Relaxed structures: P63/mmc Zr(0001) on Pm-3m ScPt3(100)

5 cells of Zr(0001) on 3 of ScPt3(100), with [1-100] along [011]; the film is strained by +4.2% and +0.2% in the plane and −1.5% along its normal. The learned potential PET-MAD placed the film on the substrate, for up to three pairs of terminations. DFT then relaxed up to 6 Å on each side of the interface, with the rest of the substrate held and the rest of the film rigid, and the same atoms of each slab alone.

The interface (Pt27Sc9Zr25), relaxed in r2SCAN+rVV10:
61
Lattice="3.9734 3.9734 0 -7.9469 3.9734 0 0 0 35.84" pbc="T T F"
Sc -3.973 3.972 6.849
Sc 0 3.972 6.849
Sc -3.973 7.946 6.849
Pt -1.989 1.986 6.925
Pt 1.984 1.986 6.925
Pt -1.989 5.959 6.925
Pt -3.973 1.986 8.87
Pt 0.001 1.986 8.87
Pt -5.961 3.974 8.87
Pt -1.987 3.974 8.87
Pt 1.986 3.974 8.87
Pt -3.973 5.96 8.87
Pt -1.987 1.988 10.867
Pt 1.987 1.988 10.867
Sc -3.975 3.972 10.866
Sc -0.002 3.972 10.866
Sc 3.971 3.972 10.866
Pt -1.987 5.961 10.867
Pt -5.96 3.978 12.846
Pt 1.984 3.975 12.85
Pt -3.97 5.962 12.845
Pt 0.001 5.955 12.847
Pt -0.003 1.995 12.851
Pt -1.983 3.972 12.852
Sc -0.015 0.02 14.791
Pt -1.997 1.98 14.838
Pt 1.984 2.002 14.827
Sc -3.956 3.959 14.79
Sc 0.004 3.979 14.841
Pt -1.972 5.959 14.828
Pt -5.963 3.994 16.802
Pt -3.956 5.957 16.8
Pt -3.985 2.031 16.923
Pt 0.006 1.978 16.876
Pt -1.995 3.98 16.881
Pt 2.03 3.964 16.925
Zr -1.989 1.966 18.904
Zr -4.288 4.272 18.879
Zr -3.656 7.609 18.887
Zr 1.237 2.684 19.103
Zr -1.255 5.18 19.11
Zr -0.201 1.363 21.518
Zr -5.772 3.089 21.476
Zr -2.589 3.74 21.515
Zr 0.668 4.608 21.536
Zr -4.832 6.121 21.477
Zr -1.946 2.011 24.044
Zr 1.233 2.806 24.044
Zr -4.33 4.396 24.044
Zr -1.151 5.19 24.044
Zr -3.535 7.574 24.044
Zr -0.143 1.433 26.626
Zr -5.706 3.022 26.626
Zr -2.527 3.817 26.626
Zr 0.652 4.611 26.626
Zr -4.911 6.201 26.626
Zr -1.969 2.004 29.019
Zr 1.21 2.799 29.019
Zr -4.353 4.388 29.019
Zr -1.174 5.183 29.019
Zr -3.558 7.567 29.019

The strained slab of P63/mmc Zr(0001) alone (Zr25), relaxed in r2SCAN+rVV10:
25
Lattice="3.9734 3.9734 0 -7.9469 3.9734 0 0 0 23.04" pbc="T T F"
Zr -1.956 2.001 6.551
Zr 1.223 2.796 6.551
Zr -4.34 4.385 6.551
Zr -1.161 5.18 6.551
Zr -3.545 7.564 6.551
Zr -0.174 1.406 8.929
Zr -5.737 2.995 8.929
Zr -2.558 3.79 8.929
Zr 0.621 4.584 8.929
Zr -4.942 6.174 8.929
Zr -1.96 2.002 11.516
Zr 1.219 2.796 11.516
Zr -4.344 4.386 11.516
Zr -1.165 5.18 11.516
Zr -3.549 7.564 11.516
Zr -0.157 1.423 14.098
Zr -5.719 3.012 14.098
Zr -2.541 3.807 14.098
Zr 0.638 4.601 14.098
Zr -4.925 6.191 14.098
Zr -1.983 1.994 16.491
Zr 1.196 2.789 16.491
Zr -4.367 4.378 16.491
Zr -1.188 5.173 16.491
Zr -3.572 7.557 16.491
